Relaxed structures from a DFT study of a regular Si-O bond near the interface of monoclinic HfO2(001) on amorphous SiO2

They can include metastable forms and reference structures, such as a clean host or a free molecule. Learned potentials proposed many of the starting structures, and made any amorphous part.

A reaction's end (H2Hf50O179Si39), relaxed in r2SCAN:
270
Lattice="11.4649 0 0 0.1224 11.5557 0 0 0 26.6217" pbc="T T T"
O 10.489 1.83 0.1
O 0.519 4.083 0.055
O 2.874 8.651 0.084
O 7.927 8.837 0.102
O 3.448 11.326 0.094
O 1.177 6.732 0.203
O 6.144 4.172 0.303
O 2.773 2.302 0.515
O 9.626 5.304 0.517
O 0.582 9.309 0.514
O 7.451 0.252 0.618
Hf 5.676 11.407 0.684
O 5.453 7.016 0.755
Hf 3.541 6.786 0.937
Hf 9.986 9.021 0.972
Hf 0.773 2.237 1.225
Hf 7.752 4.499 1.243
Hf 9.117 0.795 1.404
Hf 4.721 3.201 1.394
Hf 0.124 5.59 1.583
Hf 2.401 10.101 1.554
O 3.595 4.906 1.741
Hf 6.815 7.999 1.679
O 1.186 0.319 1.776
O 8.302 2.694 1.806
O 5.84 9.736 1.884
O 10.624 7.36 1.997
O 5.467 1.451 2.369
O 10.124 10.698 2.396
O 0.907 3.779 2.545
O 7.739 6.175 2.459
O 3.283 8.357 2.564
O 10.808 1.754 2.742
O 8.607 8.681 2.719
O 6.288 4.029 2.824
O 1.66 6.282 2.827
O 3.846 10.973 2.788
O 3.545 2.868 3.242
O 10.317 5.124 3.225
O 8.138 0.572 3.284
O 1.24 9.745 3.276
O 5.893 7.6 3.504
Hf 0.206 0.012 3.66
Hf 7.138 2.304 3.69
Hf 2.615 4.635 3.7
Hf 9.49 6.984 3.712
Hf 4.832 9.363 3.756
Hf 3.966 1.063 4.036
Hf 1.768 7.944 4.135
Hf 8.66 10.315 4.101
Hf 10.858 3.365 4.156
Hf 6.315 5.7 4.172
O 1.929 0.799 4.412
O 6.643 10.064 4.449
O 8.851 3.047 4.506
O 4.314 5.424 4.458
O 11.221 7.571 4.571
O 5.86 1.332 5.044
O 1.311 3.65 5.101
O 8.217 5.95 5.108
O 10.543 10.568 5.052
O 3.643 8.265 5.161
O 11.144 1.488 5.347
O 6.595 3.795 5.387
O 2.061 6.097 5.421
O 8.946 8.415 5.368
O 4.364 10.738 5.362
O 3.592 2.034 5.922
O 10.496 4.408 5.949
O 1.361 8.992 5.932
O 8.269 11.324 5.925
O 5.952 6.591 6.059
Hf 1.588 1.746 6.294
Hf 8.478 4.062 6.346
Hf 10.847 8.644 6.349
Hf 6.268 10.994 6.305
Hf 3.925 6.374 6.38
Hf 9.884 0.444 6.724
Hf 5.312 2.763 6.723
Hf 0.774 5.072 6.785
Hf 7.693 7.38 6.779
Hf 3.105 9.669 6.758
O 4.312 4.522 7.093
O 6.692 9.153 7.073
O 2.132 11.46 7.063
O 8.964 2.261 7.151
O 11.34 6.883 7.247
O 6.2 1.065 7.684
O 1.647 3.358 7.713
O 10.869 10.3 7.66
O 8.578 5.675 7.75
O 4.001 7.974 7.763
O 0.086 1.297 7.964
O 7.012 3.641 7.989
O 9.357 8.212 8.025
O 4.767 10.559 7.964
O 2.443 5.933 8.064
O 8.801 0.111 8.522
O 2.007 9.317 8.543
O 4.291 2.468 8.573
O 11.139 4.709 8.592
O 6.7 7.104 8.66
Hf 7.856 1.891 8.945
Hf 5.674 8.862 8.945
Hf 1.1 11.143 8.906
Hf 3.33 4.232 8.976
Hf 10.249 6.53 9.063
Hf 4.689 0.633 9.349
Hf 9.393 9.864 9.35
Hf 0.121 2.894 9.355
Hf 7.142 5.254 9.381
Hf 2.512 7.572 9.466
O 2.686 0.307 9.711
O 5.108 5.039 9.693
O 7.392 9.607 9.699
O 9.592 2.441 9.884
O 0.554 7.032 9.982
O 11.285 10.139 10.225
O 6.531 0.943 10.335
O 1.975 3.234 10.311
O 8.995 5.401 10.373
O 4.424 7.844 10.374
O 0.453 1.033 10.588
O 7.284 3.374 10.569
O 5.134 10.286 10.561
O 2.878 5.624 10.694
O 9.722 7.956 10.705
O 4.228 1.703 11.127
O 8.99 11 11.105
O 11.161 3.927 11.182
O 2.115 8.8 11.165
O 6.785 6.238 11.387
Hf 2.308 1.235 11.625
Hf 9.125 3.616 11.592
Hf 4.827 5.903 11.553
Hf 7.068 10.53 11.598
Hf 0.136 8.27 11.724
Hf 5.939 2.411 11.928
Hf 1.411 4.651 11.865
Hf 3.893 9.402 11.936
Hf 10.753 11.546 11.85
O 5.042 4.113 12.302
Hf 8.441 7.093 12.308
O 7.606 8.823 12.334
O 3.053 11.102 12.325
O 1.46 6.82 12.62
O 11.003 9.842 12.739
O 9.637 1.668 12.801
O 2.237 3.011 12.949
O 7.254 0.536 12.967
O 3.988 7.454 12.994
O 7.573 3.008 13.109
O 9.244 4.974 13.071
O 10.489 7.079 13.144
O 0.731 0.661 13.168
O 5.5 10.257 13.152
O 0.336 4.737 13.557
O 4.912 1.294 13.659
Si 8.24 1.629 13.658
Si 2.652 6.822 13.699
O 2.972 5.229 13.83
Si 10.497 5.596 13.9
H 4.468 1.973 14.247
O 8.14 6.985 14.321
O 1.614 9.825 14.302
Si 5.3 11.339 14.33
Si 2.544 3.736 14.39
Si 0.899 11.313 14.492
O 3.912 3.103 15.011
O 2.276 7.446 15.139
O 10.864 11.099 15.115
O 4.047 10.806 15.182
O 8.234 1.599 15.295
O 6.266 0.009 15.494
H 0.652 4.019 15.453
O 10.443 5.365 15.525
O 8.945 9.217 15.519
O 1.532 3.663 15.63
Si 1.565 8.825 15.59
O 1.688 0.439 15.671
Si 8.268 7.736 15.717
O 11.472 8.666 15.956
Si 10.34 9.843 16.012
Si 6.951 1.246 16.265
Si 2.976 11.07 16.344
O 6.005 2.585 16.4
O 6.803 7.868 16.363
Si 4.619 3.423 16.458
O 4.683 5.038 16.581
O 2.362 9.614 16.771
O 9.11 6.984 16.923
Si 10.294 5.899 17.058
O 0.228 6.565 17.53
O 10.203 10.372 17.515
O 3.504 0.28 17.596
O 3.603 2.917 17.589
O 4.613 7.602 17.566
Si 6.105 8.255 17.748
O 7.247 0.718 17.765
Si 4.239 6.035 17.806
O 6.314 9.839 17.918
O 2.673 5.927 18.117
O 10.03 4.744 18.211
Si 3.119 1.629 18.419
O 1.534 1.613 18.697
Si 1.263 6.358 18.753
Si 7.042 11.012 18.767
O 5.104 5.489 19.06
O 6.684 7.59 19.121
Si 10.07 10.562 19.1
O 8.475 10.611 19.434
O 10.734 0.353 19.509
O 1.414 7.714 19.605
Si 10.737 4.389 19.668
O 0.677 5.196 19.712
O 3.988 1.681 19.761
Si 0.404 1.446 19.854
O 11.06 2.835 19.921
O 10.799 9.339 19.879
O 5.95 11.321 19.915
Si 6.164 6.31 19.959
O 7.412 5.369 20.303
Si 0.78 8.902 20.478
O 1.846 10.136 20.46
Si 4.846 0.738 20.744
O 9.827 4.831 20.935
O 1.205 1.011 21.22
O 5.395 6.711 21.339
O 5.893 1.657 21.551
Si 8.355 4.985 21.557
Si 2.208 11.238 21.612
O 3.819 11.52 21.623
O 5.227 4.128 21.972
O 0.583 8.461 22.031
O 7.774 3.578 22.181
Si 6.277 2.966 22.395
Si 5.018 5.649 22.502
O 8.308 6.197 22.658
O 1.698 10.603 23.035
O 3.537 5.788 23.072
Si 0.737 9.314 23.4
O 6.001 5.846 23.773
O 6.08 2.467 23.931
O 10.753 9.784 23.921
Si 7.394 6.609 23.955
O 7.107 8.169 24.237
O 10.14 0.683 24.317
O 11.233 2.978 24.415
O 1.71 4.67 24.371
Si 3.222 5.174 24.549
O 8.27 10.413 24.491
O 3.535 1.436 24.594
O 1.321 8.393 24.592
O 10.707 5.498 24.751
Si 9.804 10.75 24.788
Si 4.814 2.433 24.914
O 4.153 3.896 24.931
Si 0.327 4.354 25.066
Si 11.091 1.601 25.202
O 8.137 6.021 25.275
Si 7.263 9.412 25.287
O 1.127 1.062 25.666
O 3.458 6.24 25.683
O 5.933 10.201 25.711
Si 9.674 6.214 25.764
Si 2.758 1.095 25.981
O 10.13 7.723 25.997
Si 1.374 8.218 26.192
O 5.214 1.835 26.385
O 9.974 10.754 26.406

A reaction's end (H2Hf50O179Si39), relaxed in HSE06:
270
Lattice="11.4649 0 0 0.1224 11.5557 0 0 0 26.6217" pbc="T T T"
O 10.5 1.832 0.108
O 0.529 4.084 0.056
O 2.879 8.649 0.091
O 7.942 8.839 0.106
O 3.456 11.328 0.097
O 1.185 6.739 0.217
O 6.156 4.157 0.314
O 2.783 2.302 0.518
O 9.637 5.299 0.528
O 0.591 9.31 0.513
O 7.458 0.263 0.622
Hf 5.691 11.41 0.676
O 5.458 7.024 0.757
Hf 3.549 6.788 0.944
Hf 10 9.019 0.973
Hf 0.785 2.237 1.224
Hf 7.757 4.493 1.252
Hf 9.125 0.795 1.409
Hf 4.725 3.199 1.395
Hf 0.13 5.591 1.587
Hf 2.407 10.103 1.554
Hf 6.822 7.999 1.677
O 1.196 0.32 1.782
O 8.312 2.692 1.818
O 3.616 4.911 1.762
O 5.853 9.738 1.888
O 10.63 7.358 2.008
O 5.47 1.455 2.367
O 10.128 10.697 2.401
O 0.908 3.781 2.545
O 7.744 6.174 2.465
O 3.284 8.361 2.568
O 10.823 1.751 2.741
O 8.617 8.674 2.72
O 6.304 4.025 2.83
O 1.671 6.274 2.829
O 3.854 10.967 2.788
O 3.544 2.86 3.23
O 10.326 5.122 3.231
O 8.145 0.564 3.286
O 1.249 9.743 3.273
O 5.888 7.588 3.491
Hf 0.216 0.006 3.655
Hf 7.146 2.296 3.689
Hf 2.621 4.625 3.697
Hf 9.495 6.975 3.71
Hf 4.836 9.355 3.747
Hf 3.971 1.059 4.032
Hf 1.769 7.937 4.132
Hf 8.666 10.306 4.1
Hf 10.859 3.359 4.159
Hf 6.316 5.696 4.177
O 1.937 0.797 4.412
O 8.856 3.045 4.511
O 4.322 5.396 4.483
O 6.655 10.037 4.459
O 11.226 7.565 4.569
O 5.862 1.324 5.038
O 10.545 10.561 5.048
O 1.307 3.645 5.104
O 8.217 5.939 5.118
O 3.643 8.258 5.16
O 11.155 1.474 5.339
O 4.38 10.728 5.35
O 6.606 3.786 5.388
O 2.069 6.083 5.419
O 8.954 8.392 5.372
O 3.597 2.053 5.903
O 1.364 8.976 5.922
O 8.282 11.306 5.926
O 10.499 4.39 5.959
O 5.957 6.601 6.05
Hf 1.595 1.746 6.285
Hf 8.483 4.064 6.346
Hf 10.854 8.628 6.342
Hf 6.283 10.969 6.295
Hf 3.931 6.365 6.377
Hf 9.905 0.427 6.713
Hf 5.319 2.76 6.718
Hf 3.107 9.663 6.745
Hf 0.774 5.072 6.79
Hf 7.701 7.356 6.79
O 2.135 11.451 7.04
O 8.97 2.243 7.134
O 4.368 4.541 7.144
O 6.715 9.131 7.102
O 11.317 6.863 7.238
O 10.879 10.286 7.645
O 6.208 1.057 7.66
O 1.651 3.361 7.716
O 8.571 5.663 7.768
O 4.001 7.965 7.767
O 4.786 10.526 7.931
O 0.105 1.298 7.95
O 7.023 3.631 7.994
O 2.451 5.922 8.044
O 9.356 8.2 8.031
O 8.829 0.09 8.521
O 4.281 2.439 8.538
O 2.013 9.31 8.512
O 11.156 4.714 8.619
O 6.667 7.043 8.68
Hf 7.912 1.878 8.902
Hf 5.669 8.814 8.939
Hf 1.09 11.121 8.873
Hf 3.325 4.214 8.975
Hf 10.232 6.519 9.067
Hf 4.704 0.604 9.284
Hf 0.16 2.901 9.375
Hf 7.1 5.213 9.434
Hf 9.38 9.837 9.359
Hf 2.493 7.56 9.454
O 2.706 0.272 9.66
O 7.392 9.549 9.725
O 9.638 2.447 9.87
O 5.094 4.9 9.864
O 0.529 7.106 9.924
O 11.26 10.142 10.202
O 6.587 0.851 10.255
O 2.019 3.193 10.311
O 8.961 5.383 10.391
O 4.428 7.744 10.391
O 7.336 3.299 10.532
O 5.138 10.236 10.511
O 0.467 1.002 10.55
O 2.834 5.606 10.643
O 9.694 7.925 10.726
O 4.317 1.632 11.064
O 2.114 8.826 11.114
O 8.974 10.953 11.141
O 11.252 3.881 11.257
Hf 2.325 1.217 11.524
O 6.714 6.124 11.517
Hf 9.213 3.632 11.584
Hf 4.711 5.926 11.631
Hf 7.062 10.467 11.6
Hf 0.118 8.252 11.709
Hf 6.128 2.206 11.796
Hf 10.759 11.538 11.831
Hf 3.858 9.465 11.899
Hf 1.551 4.599 12.031
O 3.014 11.138 12.329
Hf 8.406 7.041 12.386
O 7.514 8.765 12.37
O 5.009 3.866 12.496
O 1.458 6.861 12.582
O 11.032 9.844 12.71
O 9.637 1.653 12.794
O 7.204 0.677 12.876
O 2.538 2.898 12.851
O 7.617 3.074 13.04
O 4.004 7.7 12.995
O 9.34 4.958 13.074
O 5.453 10.516 13.083
O 0.693 0.658 13.159
O 10.486 7.077 13.162
O 3.281 5.383 13.282
Si 3.995 3.118 13.549
O 4.78 1.608 13.59
Si 8.25 1.706 13.644
Si 2.717 6.878 13.595
O 0.455 4.765 13.671
Si 10.571 5.595 13.931
Si 5.034 0.064 14.231
O 1.612 9.82 14.273
O 8.079 6.941 14.364
Si 0.822 11.268 14.459
O 3.888 3.497 15.069
O 2.311 7.408 15.069
O 10.787 11.013 15.061
O 3.912 11.074 15.06
O 8.202 1.673 15.265
O 6.13 0.262 15.385
H 0.647 3.64 15.404
O 10.373 5.42 15.521
Si 1.624 8.799 15.545
O 8.974 9.103 15.568
O 1.503 0.405 15.719
Si 8.236 7.656 15.783
O 11.546 8.65 15.969
Si 10.359 9.769 16.021
Si 6.893 1.393 16.233
H 0.852 2.349 16.2
O 0.641 3.281 16.297
Si 2.907 11.133 16.303
O 6.019 2.757 16.422
O 6.776 7.858 16.42
Si 4.618 3.589 16.495
O 2.469 9.606 16.679
O 4.775 5.17 16.762
O 9.032 6.888 16.994
Si 10.254 5.832 17.079
O 10.246 10.326 17.513
O 3.427 0.337 17.557
O 3.586 2.971 17.553
O 0.162 6.542 17.555
O 7.199 0.781 17.695
O 4.585 7.711 17.663
Si 6.095 8.314 17.792
Si 4.209 6.151 17.926
O 6.331 9.9 17.881
O 2.634 6.001 18.133
O 9.989 4.698 18.242
Si 3.102 1.694 18.39
O 1.53 1.684 18.711
Si 7.041 11.086 18.718
Si 1.204 6.357 18.765
Si 10.074 10.592 19.081
O 4.997 5.651 19.244
O 6.667 7.689 19.188
O 8.478 10.704 19.374
O 10.756 0.377 19.453
O 1.321 7.715 19.617
O 3.99 1.715 19.718
Si 10.716 4.375 19.683
O 0.655 5.182 19.725
Si 0.403 1.468 19.856
O 10.752 9.39 19.932
O 5.964 11.383 19.881
O 11.04 2.833 19.991
Si 6.154 6.424 20.05
O 7.39 5.444 20.327
Si 0.732 8.911 20.496
O 1.827 10.116 20.46
Si 4.833 0.772 20.706
O 9.804 4.844 20.942
O 1.197 0.993 21.21
O 5.845 1.701 21.54
O 5.465 6.815 21.474
Si 8.337 5.005 21.558
Si 2.206 11.227 21.59
O 3.813 11.527 21.567
O 5.231 4.188 21.991
O 0.558 8.469 22.05
O 7.755 3.589 22.157
Si 6.256 2.997 22.384
Si 5.037 5.695 22.56
O 8.3 6.186 22.691
O 1.721 10.597 23.024
O 3.546 5.82 23.102
Si 0.751 9.323 23.406
O 6.003 5.84 23.849
O 6.066 2.482 23.917
O 10.78 9.805 23.948
Si 7.397 6.606 23.985
O 10.142 0.693 24.334
O 7.122 8.169 24.251
O 11.241 2.979 24.422
O 1.708 4.677 24.365
O 8.287 10.409 24.493
O 3.535 1.434 24.594
Si 3.218 5.175 24.558
O 1.335 8.401 24.598
O 10.71 5.493 24.763
Si 9.814 10.759 24.799
Si 4.809 2.435 24.907
O 4.139 3.891 24.937
Si 0.333 4.354 25.068
Si 11.099 1.607 25.211
O 8.147 6.029 25.305
Si 7.28 9.412 25.291
O 1.135 1.076 25.681
O 3.448 6.221 25.706
O 5.952 10.2 25.715
Si 9.685 6.209 25.778
Si 2.77 1.099 25.985
O 10.146 7.713 26.015
Si 1.382 8.218 26.195
O 5.209 1.832 26.377
O 9.976 10.758 26.417

A reaction's end (H2Hf50O179Si39), relaxed in HSE06:
270
Lattice="11.4649 0 0 0.1224 11.5557 0 0 0 26.6217" pbc="T T T"
O 10.499 1.827 0.108
O 0.518 4.085 0.061
O 2.877 8.655 0.088
O 7.936 8.836 0.096
O 3.459 11.332 0.103
O 1.191 6.738 0.217
O 6.155 4.163 0.316
O 2.781 2.308 0.522
O 9.619 5.306 0.513
O 0.588 9.309 0.518
O 7.461 0.261 0.619
Hf 5.693 11.411 0.676
O 5.454 7.026 0.76
Hf 3.546 6.792 0.937
Hf 9.994 9.022 0.971
Hf 0.783 2.239 1.23
Hf 7.755 4.498 1.257
Hf 9.122 0.801 1.414
Hf 4.726 3.205 1.404
Hf 0.123 5.595 1.589
Hf 2.405 10.105 1.561
Hf 6.817 8.007 1.679
O 1.196 0.324 1.786
O 8.309 2.695 1.82
O 3.606 4.915 1.754
O 5.843 9.743 1.885
O 10.624 7.361 2.004
O 5.467 1.457 2.373
O 10.124 10.702 2.399
O 0.905 3.785 2.548
O 7.737 6.181 2.462
O 3.28 8.362 2.568
O 10.82 1.755 2.743
O 8.613 8.682 2.716
O 6.299 4.029 2.832
O 1.659 6.28 2.833
O 3.846 10.97 2.801
O 3.546 2.87 3.24
O 10.316 5.125 3.222
O 8.143 0.574 3.285
O 1.243 9.749 3.276
O 5.894 7.603 3.498
Hf 0.211 0.012 3.662
Hf 7.142 2.302 3.694
Hf 2.619 4.637 3.7
Hf 9.492 6.984 3.712
Hf 4.834 9.364 3.756
Hf 3.965 1.065 4.041
Hf 1.766 7.945 4.139
Hf 8.66 10.316 4.105
Hf 10.859 3.366 4.16
Hf 6.314 5.705 4.177
O 1.931 0.803 4.419
O 8.855 3.048 4.513
O 4.317 5.426 4.466
O 6.646 10.065 4.455
O 11.222 7.575 4.575
O 5.858 1.337 5.047
O 1.309 3.655 5.104
O 8.214 5.957 5.11
O 10.54 10.575 5.054
O 3.639 8.272 5.162
O 11.151 1.49 5.347
O 6.602 3.796 5.388
O 2.068 6.098 5.42
O 8.953 8.416 5.366
O 4.373 10.738 5.364
O 3.594 2.04 5.918
O 10.499 4.413 5.945
O 1.363 8.995 5.93
O 8.273 11.328 5.922
O 5.954 6.6 6.054
Hf 1.593 1.752 6.292
Hf 8.483 4.067 6.344
Hf 10.851 8.649 6.347
Hf 6.274 10.999 6.303
Hf 3.929 6.38 6.377
Hf 9.885 0.451 6.726
Hf 5.313 2.771 6.725
Hf 0.775 5.079 6.786
Hf 7.693 7.388 6.781
Hf 3.106 9.676 6.759
O 4.314 4.527 7.096
O 6.696 9.16 7.077
O 2.134 11.465 7.065
O 8.968 2.266 7.155
O 11.341 6.887 7.249
O 6.197 1.072 7.685
O 1.645 3.365 7.714
O 8.574 5.683 7.747
O 10.867 10.306 7.66
O 3.998 7.982 7.763
O 0.093 1.3 7.962
O 7.019 3.643 7.984
O 9.363 8.215 8.023
O 4.774 10.562 7.962
O 2.448 5.936 8.06
O 8.803 0.115 8.517
O 2.01 9.323 8.54
O 4.293 2.472 8.567
O 11.142 4.713 8.586
O 6.7 7.109 8.653
Hf 7.858 1.893 8.939
Hf 5.676 8.865 8.94
Hf 1.1 11.145 8.902
Hf 3.331 4.235 8.971
Hf 10.25 6.53 9.058
Hf 4.686 0.637 9.349
Hf 9.389 9.868 9.349
Hf 0.12 2.898 9.355
Hf 7.143 5.258 9.377
Hf 2.509 7.575 9.463
O 2.685 0.316 9.709
O 5.109 5.045 9.688
O 7.392 9.612 9.701
O 9.594 2.444 9.884
O 0.553 7.039 9.979
O 11.279 10.149 10.219
O 6.527 0.953 10.332
O 1.971 3.243 10.309
O 8.994 5.398 10.36
O 4.42 7.853 10.371
O 0.457 1.036 10.587
O 7.291 3.378 10.559
O 5.137 10.288 10.557
O 2.881 5.626 10.688
O 9.726 7.953 10.706
O 4.228 1.709 11.12
O 8.991 11 11.102
O 11.163 3.933 11.174
O 2.115 8.797 11.159
O 6.791 6.245 11.38
Hf 4.832 5.912 11.539
Hf 2.311 1.239 11.618
Hf 9.13 3.624 11.581
Hf 7.069 10.535 11.595
Hf 0.136 8.272 11.719
Hf 10.754 11.547 11.847
Hf 5.94 2.425 11.918
Hf 1.413 4.655 11.863
Hf 3.89 9.409 11.929
O 5.047 4.126 12.29
Hf 8.439 7.103 12.318
O 7.597 8.828 12.334
O 3.049 11.104 12.312
O 1.458 6.818 12.613
O 11.014 9.846 12.731
O 9.632 1.663 12.801
O 2.233 3.014 12.948
O 7.245 0.547 12.963
O 3.982 7.453 12.984
O 7.581 3.014 13.09
O 9.239 4.988 13.061
O 10.489 7.081 13.145
O 5.495 10.274 13.145
O 0.725 0.654 13.169
O 0.33 4.739 13.547
O 4.918 1.32 13.651
Si 8.235 1.635 13.651
Si 2.65 6.822 13.689
O 2.962 5.229 13.822
Si 10.493 5.597 13.894
H 4.476 1.991 14.24
O 8.143 6.994 14.33
O 1.612 9.824 14.301
Si 5.301 11.363 14.315
Si 2.54 3.737 14.386
Si 0.882 11.301 14.49
O 3.907 3.114 15.015
O 2.28 7.45 15.124
O 10.852 11.079 15.115
O 4.036 10.857 15.16
O 8.219 1.616 15.286
H 0.644 4.012 15.431
O 6.261 0.025 15.484
O 10.443 5.351 15.516
O 1.521 3.658 15.615
Si 1.58 8.828 15.588
O 8.964 9.192 15.565
O 1.657 0.425 15.677
Si 8.273 7.717 15.737
O 11.498 8.671 15.983
Si 10.355 9.833 16.036
Si 6.944 1.257 16.26
Si 2.969 11.08 16.33
O 5.997 2.59 16.407
O 6.812 7.859 16.384
Si 4.61 3.426 16.465
O 4.675 5.037 16.599
O 2.398 9.61 16.754
O 9.102 6.939 16.931
Si 10.292 5.864 17.054
O 0.22 6.537 17.53
O 10.232 10.377 17.533
O 3.484 0.285 17.588
O 3.595 2.913 17.59
O 4.617 7.599 17.574
O 7.242 0.716 17.755
Si 4.232 6.037 17.819
Si 6.106 8.252 17.761
O 6.316 9.835 17.929
O 2.668 5.939 18.131
O 10.038 4.707 18.204
Si 3.11 1.627 18.418
O 1.53 1.614 18.708
Si 1.249 6.35 18.758
Si 7.045 11.015 18.763
O 5.092 5.493 19.072
O 6.677 7.589 19.135
Si 10.074 10.569 19.113
O 8.478 10.62 19.426
O 10.731 0.359 19.527
O 1.381 7.708 19.606
Si 10.736 4.375 19.669
O 0.668 5.19 19.717
O 3.985 1.669 19.755
Si 0.408 1.441 19.869
O 11.07 2.83 19.944
O 10.789 9.35 19.905
O 5.962 11.331 19.915
Si 6.154 6.31 19.967
O 7.397 5.364 20.303
Si 0.769 8.896 20.49
O 1.845 10.117 20.467
Si 4.846 0.735 20.739
O 9.812 4.822 20.921
O 1.213 0.993 21.224
O 5.387 6.713 21.344
Si 8.346 4.979 21.549
O 5.877 1.663 21.551
Si 2.215 11.22 21.611
O 3.824 11.506 21.612
O 5.229 4.134 21.986
O 0.581 8.453 22.041
O 7.768 3.574 22.177
Si 6.272 2.965 22.396
Si 5.019 5.655 22.51
O 8.305 6.195 22.643
O 1.712 10.588 23.034
O 3.538 5.788 23.08
Si 0.745 9.309 23.404
O 6.005 5.867 23.771
O 6.077 2.462 23.929
Si 7.403 6.62 23.942
O 10.766 9.791 23.924
O 7.125 8.179 24.226
O 10.157 0.684 24.327
O 11.239 2.978 24.426
O 1.716 4.664 24.379
O 8.285 10.415 24.488
O 3.537 1.439 24.602
Si 3.225 5.171 24.554
O 1.324 8.395 24.601
O 10.718 5.497 24.758
Si 9.816 10.752 24.79
Si 4.816 2.435 24.916
O 4.159 3.897 24.93
Si 0.333 4.352 25.073
Si 11.102 1.603 25.213
O 8.152 6.031 25.253
Si 7.278 9.415 25.283
O 1.139 1.077 25.683
O 3.458 6.232 25.689
O 5.951 10.203 25.708
Si 9.68 6.213 25.762
Si 2.772 1.103 25.994
O 10.142 7.715 26.009
Si 1.379 8.219 26.199
O 5.21 1.837 26.387
O 9.98 10.75 26.406
